Relaxed surfaces of OCdIn35Bi35 (Pm)

Miller indices refer to the conventional cell with roughly a = 14.6 Å, b = 14.5 Å, c = 10.3 Å, beta = 90.1°. A slab's termination, or an adsorbate's site, needn't be the most stable one. Unless it was free, the lattice is the bulk crystal's, which may come from another functional.

A (001) slab (35 Bi, 1 Cd, 35 In and 1 O atoms), relaxed in r2SCAN+rVV10 with the first 18 atoms held:
72
Lattice="14.4047 0 0 0 14.5747 0 0 0 23.5384" pbc="T T F"
Bi 2.359 2.382 10.993
Bi 12.046 2.382 10.993
Bi 2.358 12.222 10.99
Bi 12.047 12.222 10.99
Bi 7.202 2.426 11.072
Bi 2.425 7.322 11.095
Bi 7.202 7.31 11.085
Bi 11.979 7.322 11.095
Bi 7.202 12.168 11.083
Bi 0 0.02 12.437
Bi 4.751 0.012 12.457
Bi 9.653 0.012 12.457
Bi 4.791 4.831 12.475
Bi 9.614 4.831 12.475
Bi 0 4.85 12.451
Bi 0 9.745 12.459
Bi 4.772 9.797 12.501
Bi 9.633 9.797 12.501
Bi 0 9.499 7.249
Bi 4.825 4.843 7.325
Bi 9.579 4.843 7.325
Bi 0 4.852 7.287
Bi 4.837 9.714 7.311
Bi 9.568 9.714 7.311
Bi 4.59 14.553 7.324
Bi 9.815 14.553 7.324
O 0 0.479 8.476
In 2.018 14.526 9.049
In 12.387 14.526 9.049
In 4.78 2.381 9.127
In 9.625 2.381 9.127
In 0 2.539 9.116
In 4.832 7.279 9.137
In 9.573 7.279 9.137
In 2.429 9.669 9.104
In 11.975 9.669 9.104
In 4.793 12.159 9.136
In 9.612 12.159 9.136
In 7.202 14.573 9.099
In 7.202 4.849 9.19
In 2.431 4.889 9.162
In 11.974 4.889 9.162
In 0 7.22 9.205
In 7.202 9.741 9.201
Cd 0 11.589 9.312
In 2.376 0.021 14.412
In 7.202 0.012 14.356
In 12.029 0.021 14.412
In 0 2.443 14.361
In 4.789 2.423 14.388
In 9.615 2.423 14.388
In 2.391 4.863 14.395
In 7.202 4.853 14.396
In 12.013 4.863 14.395
In 0 7.288 14.362
In 4.795 7.302 14.352
In 9.61 7.302 14.352
In 2.387 9.736 14.424
In 12.018 9.736 14.424
In 7.202 9.76 14.402
In 0 12.172 14.35
In 4.781 12.193 14.415
In 9.624 12.193 14.415
Bi 2.389 2.441 16.233
Bi 7.202 2.416 16.215
Bi 12.016 2.441 16.233
Bi 2.401 7.293 16.216
Bi 7.202 7.308 16.184
Bi 12.004 7.293 16.216
Bi 2.371 12.172 16.242
Bi 7.202 12.189 16.228
Bi 12.034 12.172 16.242

A (001) slab (35 Bi, 1 Cd, 35 In and 1 O atoms), relaxed in r2SCAN+rVV10 with the first 18 atoms held:
72
Lattice="14.4047 0 0 0 14.5747 0 0 0 23.5129" pbc="T T F"
Bi 2.432 7.263 11.049
Bi 7.202 7.286 11.023
Bi 11.973 7.263 11.049
Bi 2.357 2.407 11.074
Bi 7.202 2.38 11.066
Bi 12.048 2.407 11.074
Bi 2.308 12.165 11.101
Bi 7.202 12.191 11.077
Bi 12.097 12.165 11.101
Bi 0 4.88 12.447
Bi 0 9.563 12.418
Bi 4.819 4.848 12.464
Bi 9.586 4.848 12.464
Bi 4.812 9.718 12.462
Bi 9.593 9.718 12.462
Bi 4.652 14.561 12.486
Bi 9.753 14.561 12.486
O 0 0.447 13.599
Bi 0 0.002 7.238
Bi 0 4.846 7.303
Bi 4.797 4.828 7.312
Bi 9.608 4.828 7.312
Bi 0 9.71 7.323
Bi 4.775 9.78 7.334
Bi 9.629 9.78 7.334
Bi 4.768 14.569 7.336
Bi 9.637 14.569 7.336
In 0 2.405 9.096
In 0 7.269 9.142
In 4.812 7.297 9.082
In 9.592 7.297 9.082
In 0 12.171 9.078
In 7.202 14.569 9.137
In 4.776 2.419 9.168
In 9.628 2.419 9.168
In 2.405 4.827 9.153
In 7.202 4.821 9.156
In 11.999 4.827 9.153
In 2.395 9.726 9.191
In 12.01 9.726 9.191
In 7.202 9.766 9.154
In 4.752 12.168 9.212
In 9.653 12.168 9.212
In 2.354 14.569 9.158
In 12.051 14.569 9.158
In 2.024 14.556 14.229
In 12.381 14.556 14.229
In 7.202 0.014 14.33
In 0 2.504 14.305
In 4.791 2.392 14.368
In 9.613 2.392 14.368
In 2.425 4.91 14.396
In 7.202 4.855 14.417
In 11.98 4.91 14.396
In 0 7.259 14.415
In 4.825 7.288 14.364
In 9.58 7.288 14.364
In 2.414 9.727 14.37
In 7.202 9.731 14.42
In 11.991 9.727 14.37
In 4.807 12.17 14.369
In 9.598 12.17 14.369
Cd 0 11.736 14.51
Bi 2.361 2.412 16.126
Bi 12.044 2.412 16.126
Bi 2.367 12.271 16.128
Bi 12.038 12.271 16.128
Bi 7.202 2.427 16.2
Bi 2.421 7.343 16.225
Bi 7.202 7.297 16.232
Bi 11.984 7.343 16.225
Bi 7.202 12.175 16.206
